Relaxed structures: P-421m BaSe3(001) on P21/c TaON(100)

1 cell of BaSe3(001) on 2 of TaON(100), with [100] along [011]; the film is strained by +0.1% and −2.6% in the plane and +1.2% along its normal. The learned potential PET-MAD placed the film on the substrate, for up to three pairs of terminations. DFT then relaxed up to 6 Å on each side of the interface, with the rest of the substrate held and the rest of the film rigid, and the same atoms of each slab alone.

The interface (12 Ba, 32 N, 32 O, 36 Se and 32 Ta atoms), relaxed in r2SCAN+rVV10:
144
Lattice="5.0313 5.1739 0 -5.0313 5.1739 0 0 0 60.48" pbc="T T F"
O 1.349 2.797 7.691
O -3.862 5.383 7.691
O 1.169 5.383 7.691
O 1.348 7.971 7.691
Ta 0.358 3.987 8.836
Ta -2.874 6.575 8.833
Ta 2.157 6.575 8.833
Ta 0.358 9.161 8.836
N -1.252 2.757 9.426
N -1.264 5.346 9.424
N 3.767 5.346 9.424
N -1.252 7.931 9.426
N 1.22 2.645 10.179
N -3.737 5.233 10.178
N 1.295 5.233 10.178
N 1.22 7.819 10.179
Ta -0.277 1.399 10.793
Ta -2.238 3.986 10.791
Ta 2.793 3.986 10.791
Ta -0.277 6.573 10.793
O -1.636 2.288 11.919
O -0.88 4.875 11.918
O 4.152 4.875 11.918
O -1.636 7.462 11.919
O 0.858 1.373 12.572
O -3.372 3.96 12.57
O 1.659 3.96 12.57
O 0.857 6.547 12.572
Ta 0.225 4.829 13.675
Ta -2.74 7.416 13.675
Ta 2.291 7.416 13.675
Ta 0.225 10.003 13.675
N -1.226 3.582 14.406
N -1.29 6.169 14.406
N 3.742 6.169 14.406
N -1.226 8.756 14.406
N 1.226 3.473 14.966
N -3.742 6.06 14.966
N 1.29 6.06 14.966
N 1.226 8.647 14.966
Ta -0.225 2.226 15.697
Ta -2.291 4.813 15.697
Ta 2.74 4.813 15.697
Ta -0.225 7.4 15.697
O -1.652 3.083 16.821
O -0.864 5.67 16.821
O 4.168 5.67 16.821
O -1.652 8.257 16.821
O 0.864 2.208 17.439
O -3.379 4.795 17.439
O 1.652 4.795 17.439
O 0.864 7.382 17.439
Ta 0.225 0.478 18.563
Ta -2.74 3.065 18.563
Ta 2.291 3.065 18.563
Ta 0.225 5.652 18.563
N -1.29 1.818 19.294
N -1.226 4.405 19.294
N 3.805 4.405 19.294
N -1.29 6.992 19.294
N 1.29 1.709 19.854
N -3.805 4.296 19.854
N 1.226 4.296 19.854
N 1.29 6.883 19.854
Ta -0.225 3.049 20.585
Ta -2.291 5.636 20.585
Ta 2.74 5.636 20.585
Ta -0.225 8.223 20.585
O -0.867 1.325 21.71
O -1.656 3.905 21.704
O 3.375 3.909 21.699
O -0.85 6.489 21.695
O 0.861 3.02 22.334
O -3.387 5.612 22.344
O 1.641 5.601 22.328
O 0.889 8.191 22.33
Ta 0.246 1.312 23.458
Ta -2.757 3.883 23.462
Ta 2.244 3.891 23.454
Ta 0.274 6.48 23.458
N -1.208 5.226 24.102
N 3.788 5.231 24.113
N -1.288 7.811 24.056
N -1.285 2.648 24.151
N 1.277 2.543 24.789
N -3.791 5.136 24.809
N 1.251 5.137 24.808
N 1.28 7.732 24.801
Ta -2.193 6.486 25.374
Ta -0.336 9.097 25.388
Ta -0.32 3.944 25.504
Ta 2.853 6.491 25.495
O -1.228 7.664 26.543
O -1.089 2.453 26.614
O -1.484 5.053 26.608
O 3.844 5.066 26.647
Se 1.283 3.503 27.722
Se 1.293 6.999 27.679
Ba -1.247 2.745 29.31
Se 1.323 5.268 29.283
Ba -1.198 7.935 29.294
Se -3.737 5.32 30.157
Se -1.77 5.327 31.461
Se 4.372 5.316 31.48
Se 1.301 3.308 31.683
Se 1.296 7.304 31.679
Se 1.3 5.306 32.998
Ba -1.218 2.729 33.704
Ba -1.215 7.902 33.707
Se -3.733 5.316 34.412
Se -1.777 5.303 35.764
Se 4.376 5.33 35.766
Se 1.289 3.326 35.902
Se 1.31 7.302 35.902
Se 1.304 5.314 37.215
Ba -1.218 2.729 37.983
Ba -1.215 7.902 37.986
Se -3.733 5.316 38.692
Se -1.777 5.303 40.044
Se 4.376 5.33 40.045
Se 1.289 3.326 40.182
Se 1.31 7.302 40.181
Se 1.304 5.314 41.495
Ba -1.218 2.729 42.263
Ba -1.215 7.902 42.266
Se -3.733 5.316 42.971
Se -1.777 5.303 44.323
Se 4.376 5.33 44.325
Se 1.289 3.326 44.461
Se 1.31 7.302 44.461
Se 1.304 5.314 45.774
Ba -1.218 2.729 46.542
Ba -1.215 7.902 46.545
Se -3.733 5.316 47.251
Se -1.753 5.319 48.583
Se 4.35 5.316 48.582
Se 1.297 7.353 48.748
Se 1.299 3.275 48.755
Se 1.305 5.317 49.969
Ba -1.22 2.732 50.863
Ba -1.218 7.909 50.869
Se -3.729 5.318 51.406
Se -1.798 5.316 52.791
Se 4.405 5.329 52.791

The strained slab of P-421m BaSe3(001) alone (12 Ba and 36 Se atoms), relaxed in r2SCAN+rVV10:
48
Lattice="5.0313 5.1739 0 -5.0313 5.1739 0 0 0 38.4" pbc="T T F"
Se 1.302 3.354 6.519
Se 1.302 7.217 6.521
Se 1.3 5.285 7.903
Ba -1.214 2.704 8.464
Ba -1.214 7.88 8.465
Se -3.731 5.29 9.272
Se -1.752 5.291 10.562
Se 4.355 5.29 10.564
Se 1.302 3.299 10.76
Se 1.3 7.279 10.758
Se 1.299 5.289 12.066
Ba -1.216 2.703 12.811
Ba -1.214 7.875 12.814
Se -3.732 5.29 13.52
Se -1.776 5.277 14.871
Se 4.378 5.303 14.873
Se 1.29 3.3 15.009
Se 1.311 7.276 15.009
Se 1.305 5.288 16.322
Ba -1.216 2.703 17.09
Ba -1.214 7.875 17.093
Se -3.732 5.29 17.799
Se -1.776 5.277 19.151
Se 4.378 5.303 19.153
Se 1.29 3.3 19.289
Se 1.311 7.276 19.288
Se 1.305 5.288 20.602
Ba -1.216 2.703 21.37
Ba -1.214 7.875 21.373
Se -3.732 5.29 22.078
Se -1.776 5.277 23.43
Se 4.378 5.303 23.432
Se 1.29 3.3 23.568
Se 1.311 7.276 23.568
Se 1.305 5.288 24.881
Ba -1.216 2.703 25.649
Ba -1.214 7.875 25.652
Se -3.732 5.29 26.358
Se -1.752 5.293 27.691
Se 4.351 5.29 27.689
Se 1.301 3.249 27.863
Se 1.299 7.327 27.855
Se 1.306 5.291 29.076
Ba -1.219 2.706 29.97
Ba -1.216 7.883 29.977
Se -3.728 5.292 30.513
Se -1.797 5.29 31.898
Se 4.406 5.303 31.898
